Relaxed point defects in CdZn4Te4S (Imm2)

Each is one defect in a periodic cell, named by the atoms that it adds and removes. Nearby atoms may have rearranged, and its site needn't be the most stable one. Unless it was free, the lattice is the bulk crystal's, which may come from another functional.

One interstitial O atom (Cd8OS8Te32Zn32), relaxed in r2SCAN+rVV10 with the lattice free:
81
Lattice="-8.5427 -0.0211 -6.0565 -8.5428 0.0223 6.0567 -0.0013 21.1905 -18.0935" pbc="T T T"
Zn -10.681 19.258 -20.796
Zn -6.428 19.258 -20.795
Zn -8.554 16.902 -17.756
Te -8.554 14.721 -16.322
Te -12.853 19.093 -16.263
Te -8.554 19.067 -16.262
Te -4.257 19.092 -16.264
Zn -10.696 14.875 -14.808
Zn -6.411 14.876 -14.808
Zn -10.701 19.266 -14.762
Zn -6.408 19.265 -14.762
Te -10.691 12.703 -13.332
Te -6.416 12.704 -13.33
Te -10.716 17.041 -13.302
Te -6.393 17.041 -13.302
Te -14.916 17.149 -13.156
Te -2.194 17.15 -13.154
Cd -8.554 21.204 -12.038
Zn -8.552 8.425 -11.868
Zn -8.553 12.27 -11.885
Zn -8.555 16.928 -11.861
Zn -12.823 12.534 -11.809
Zn -4.283 12.534 -11.807
Zn -12.773 16.935 -11.662
Zn -4.337 16.935 -11.66
S -8.551 10.329 -10.591
S -12.807 10.586 -10.532
S -4.298 10.584 -10.533
Te -8.552 6.335 -10.284
O -8.569 13.244 -10.27
Te -12.799 14.739 -10.254
Te -4.309 14.738 -10.254
Te -8.555 19.036 -10.22
Te -8.556 15.129 -9.931
Cd -14.949 10.589 -9.107
Cd -10.625 10.649 -9.145
Cd -6.478 10.643 -9.143
Cd -2.157 10.587 -9.108
Zn -10.697 6.302 -8.76
Zn -6.407 6.301 -8.761
Zn -10.803 15.037 -8.57
Zn -6.307 15.034 -8.573
Te -10.696 4.138 -7.269
Te -6.409 4.137 -7.269
Te -14.946 8.425 -7.309
Te -2.159 8.424 -7.309
Te -10.689 8.491 -7.293
Te -6.415 8.488 -7.29
Te -10.683 12.764 -7.265
Te -6.425 12.762 -7.266
Zn -8.553 4.298 -5.753
Zn -12.825 8.653 -5.767
Zn -8.553 8.65 -5.768
Zn -4.279 8.653 -5.765
Zn -12.837 4.299 -5.749
Zn -4.269 4.298 -5.749
Zn -8.554 12.572 -5.736
S -8.553 10.607 -4.476
Te -8.553 2.124 -4.257
Te -12.836 6.454 -4.264
Te -8.553 6.451 -4.262
Te -4.269 6.453 -4.264
Te -12.831 2.136 -4.244
Te -4.275 2.136 -4.244
Zn -14.957 1.963 -2.709
Zn -10.687 1.968 -2.733
Zn -6.418 1.968 -2.733
Zn -2.148 1.962 -2.709
Zn -10.699 6.29 -2.748
Zn -6.406 6.29 -2.748
S -14.959 -0.002 -1.436
S -10.678 0.022 -1.442
S -6.428 0.022 -1.441
S -2.147 -0.003 -1.436
Te -10.684 4.149 -1.228
Te -6.421 4.149 -1.229
Cd -12.818 0.025 -0.015
Cd -8.553 0.006 0
Cd -4.288 0.024 -0.015
Zn -8.553 4.264 0.308
Te -8.553 2.126 1.829

One interstitial B atom (BCd8S8Te32Zn32, net moment 1 μB), relaxed in r2SCAN+rVV10 with the lattice free:
81
Lattice="-8.5814 -0.0409 -6.0305 -8.5913 -0.0404 6.0445 0.1157 21.3123 -18.1118" pbc="T T T"
Te -8.437 19.202 -22.337
Zn -10.585 19.326 -20.821
Zn -6.286 19.359 -20.831
Cd -8.438 21.231 -18.145
Zn -8.433 16.958 -17.79
Te -8.444 14.803 -16.295
Te -12.735 19.131 -16.301
Te -8.436 19.123 -16.292
Te -4.143 19.181 -16.303
Zn -6.27 15.032 -14.821
Zn -10.59 19.323 -14.792
Zn -6.287 19.358 -14.787
Zn -10.577 14.925 -14.735
Te -6.231 12.88 -13.327
Te -14.874 17.141 -13.258
Te -10.577 17.129 -13.293
Te -6.277 17.163 -13.289
Te -1.996 17.174 -13.277
Te -10.506 12.786 -13.194
Zn -8.651 8.251 -11.888
Zn -4.108 12.669 -11.78
Zn -12.712 16.985 -11.769
Zn -4.139 16.99 -11.753
Zn -8.429 17.062 -11.779
Zn -12.703 12.624 -11.749
Zn -8.271 12.74 -11.678
S -12.975 10.623 -10.538
S -4.056 10.688 -10.528
B -8.097 11.088 -10.494
Te -12.709 14.835 -10.274
Te -8.41 14.95 -10.256
Te -8.577 6.224 -10.245
Te -4.137 14.841 -10.242
S -9.076 9.727 -10.067
Cd -6.206 10.874 -9.171
Cd -15.057 10.647 -9.016
Cd -1.995 10.718 -9.01
Cd -11.185 10.593 -8.794
Zn -10.571 15.008 -8.766
Zn -10.741 6.272 -8.742
Zn -6.442 6.337 -8.692
Zn -6.283 15.036 -8.722
Te -2.201 8.474 -7.311
Te -6.431 8.595 -7.348
Te -10.564 12.827 -7.269
Te -10.722 4.121 -7.23
Te -6.43 4.159 -7.226
Te -15.02 8.483 -7.182
Te -6.268 12.88 -7.209
Te -10.775 8.378 -7.143
Cd -8.558 0.016 -6.06
Zn -8.533 8.685 -5.776
Zn -4.342 8.672 -5.763
Zn -12.882 4.257 -5.731
Zn -8.574 4.319 -5.707
Zn -4.277 4.329 -5.722
Zn -8.425 12.608 -5.733
Zn -12.878 8.61 -5.609
S -8.526 10.641 -4.487
Te -12.87 2.1 -4.225
Te -8.576 2.145 -4.225
Te -4.266 2.152 -4.236
Te -12.915 6.384 -4.2
Te -8.561 6.493 -4.232
Te -4.299 6.496 -4.23
Zn -15.003 1.923 -2.697
Zn -10.723 1.928 -2.715
Zn -6.417 1.961 -2.734
Zn -2.132 1.967 -2.71
Zn -10.733 6.266 -2.749
Zn -6.431 6.351 -2.681
S -6.409 0.007 -1.45
S -14.996 -0.039 -1.426
S -10.708 -0.028 -1.437
S -2.127 0.006 -1.442
Te -10.731 4.123 -1.219
Te -6.433 4.153 -1.23
Cd -12.849 -0.038 -0.007
Cd -4.271 0.002 -0.02
Zn -8.579 4.135 0.288
Te -8.572 2.027 1.822

One interstitial Mg atom (Cd8MgS8Te32Zn32), relaxed in r2SCAN+rVV10 with the lattice free:
81
Lattice="-8.5839 0 -6.1074 -8.5839 0 6.1074 0 21.1837 18.3223" pbc="T T T"
Zn -8.576 4.232 0.318
Te -12.723 2.216 1.705
Te -4.429 2.216 1.705
Te -8.576 6.433 1.799
Te -8.576 2.273 2.068
Zn -14.832 2.066 3.193
Zn -2.32 2.066 3.193
Zn -10.698 6.306 3.361
Zn -6.453 6.306 3.361
Zn -10.753 1.984 3.452
Zn -6.398 1.984 3.452
Te -15.048 4.153 4.819
Te -2.103 4.153 4.819
Te -10.767 4.193 4.929
Te -6.385 4.193 4.929
Te -10.72 8.468 4.872
Te -6.432 8.468 4.872
Zn -12.948 4.403 6.375
Zn -8.576 4.376 6.372
Zn -4.204 4.403 6.375
Zn -12.87 8.643 6.393
Zn -4.281 8.643 6.393
Zn -8.576 8.668 6.386
Zn -8.576 12.55 6.403
S -12.868 10.589 7.686
S -8.576 10.6 7.696
S -4.284 10.589 7.686
Te -8.576 2.14 7.913
Te -12.886 6.487 7.949
Te -8.576 6.485 7.916
Te -4.265 6.486 7.949
Te -8.576 14.745 7.907
Cd -15.009 10.59 9.125
Cd -10.726 10.587 9.125
Cd -6.426 10.587 9.125
Cd -2.142 10.59 9.125
Zn -10.714 6.315 9.447
Zn -6.438 6.315 9.447
Zn -10.698 14.871 9.469
Zn -6.453 14.871 9.469
Te -10.719 8.461 10.977
Te -6.432 8.461 10.977
Te -15.016 12.717 10.977
Te -10.72 12.709 10.979
Te -6.432 12.709 10.979
Te -2.135 12.717 10.977
Te -10.767 16.984 11.037
Te -6.385 16.984 11.037
Zn -8.576 8.628 12.511
Zn -12.87 12.534 12.5
Zn -8.576 12.51 12.494
Zn -4.281 12.534 12.5
Zn -12.948 16.774 12.483
Zn -8.576 16.802 12.479
Zn -4.204 16.774 12.483
S -8.576 10.577 13.803
Te -13.012 18.961 13.92
Te -4.139 18.961 13.92
Te -8.576 14.692 14.024
Te -8.576 19.037 14.021
Te -12.886 14.691 14.056
Te -4.265 14.691 14.056
Zn -10.903 19.111 15.408
Zn -6.248 19.111 15.408
Zn -10.714 14.863 15.555
Zn -6.438 14.863 15.555
Zn -14.982 19.193 15.667
Zn -2.169 19.193 15.667
Mg -8.576 21.181 16.153
S -11.157 21.181 16.414
S -5.995 21.181 16.414
S -15.003 21.181 16.894
S -2.149 21.181 16.894
Te -10.687 17.025 17.034
Te -6.464 17.025 17.034
Cd -12.838 21.181 18.309
Cd -4.314 21.181 18.309
Zn -8.576 16.945 18.64
Cd -8.576 21.181 18.721
Te -8.576 18.904 20.391
Cd -8.576 21.181 24.356

One interstitial N atom (Cd8NS8Te32Zn32, net moment 1 μB), relaxed in r2SCAN+rVV10 with the lattice free:
81
Lattice="-8.5887 0.0298 -6.0126 -8.5801 0.0428 6.0004 -0.1026 21.3457 -17.9969" pbc="T T T"
Te -8.714 19.314 -22.206
Zn -10.864 19.441 -20.701
Zn -6.566 19.414 -20.694
S -15.14 21.405 -19.443
Cd -8.713 21.325 -18.031
Zn -8.719 17.031 -17.682
Te -8.711 14.865 -16.206
Te -8.715 19.205 -16.196
Te -4.413 19.222 -16.202
Te -13.011 19.265 -16.205
Zn -10.873 15.085 -14.715
Zn -10.865 19.439 -14.697
Zn -6.561 19.412 -14.701
Zn -6.586 14.984 -14.633
Te -10.903 12.93 -13.213
Te -10.876 17.24 -13.208
Te -6.571 17.21 -13.216
Te -2.287 17.227 -13.168
Te -15.145 17.262 -13.185
Te -6.661 12.856 -13.083
Zn -8.566 8.336 -11.722
Zn -13.059 12.723 -11.717
Zn -4.422 12.675 -11.702
Zn -13.007 17.074 -11.664
Zn -4.444 17.067 -11.68
Zn -8.719 17.197 -11.713
Zn -8.871 12.973 -11.539
S -7.995 10.312 -10.684
S -13.096 10.746 -10.465
S -4.16 10.685 -10.477
N -9.225 11.37 -10.476
Te -8.587 6.288 -10.167
Te -13.03 14.908 -10.181
Te -4.424 14.896 -10.216
Te -8.734 15.132 -10.136
Cd -10.906 10.844 -9.167
Cd -6.143 10.696 -8.915
Cd -2.088 10.709 -8.948
Cd -15.158 10.764 -8.918
Zn -6.4 6.333 -8.713
Zn -10.756 6.373 -8.68
Zn -6.546 15.097 -8.689
Zn -10.895 15.116 -8.649
Te -10.705 8.645 -7.35
Te -6.593 12.885 -7.252
Te -10.747 4.211 -7.204
Te -6.438 4.184 -7.208
Te -14.99 8.501 -7.249
Te -6.439 8.502 -7.212
Te -10.872 12.908 -7.226
Te -2.151 8.537 -7.145
Cd -8.608 0.089 -6.042
Zn -12.819 8.768 -5.768
Zn -4.284 4.324 -5.71
Zn -12.892 4.386 -5.697
Zn -8.594 4.397 -5.7
Zn -4.337 8.718 -5.656
Zn -8.617 8.77 -5.745
Zn -8.733 12.687 -5.714
S -8.619 10.721 -4.458
Te -12.896 2.207 -4.222
Te -8.591 2.221 -4.218
Te -4.299 2.162 -4.215
Te -4.278 6.482 -4.227
Te -12.849 6.571 -4.239
Te -8.601 6.569 -4.228
Zn -15.032 2.023 -2.706
Zn -10.744 2.019 -2.725
Zn -6.447 1.987 -2.71
Zn -2.165 1.979 -2.697
Zn -6.431 6.328 -2.744
Zn -10.732 6.42 -2.678
S -6.457 0.031 -1.435
S -2.171 0.016 -1.433
S -10.754 0.062 -1.447
Te -10.732 4.219 -1.235
Te -6.437 4.186 -1.223
Cd -4.315 0.023 -0.015
Cd -12.896 0.058 -0.027
Zn -8.589 4.226 0.28
Te -8.594 2.103 1.799
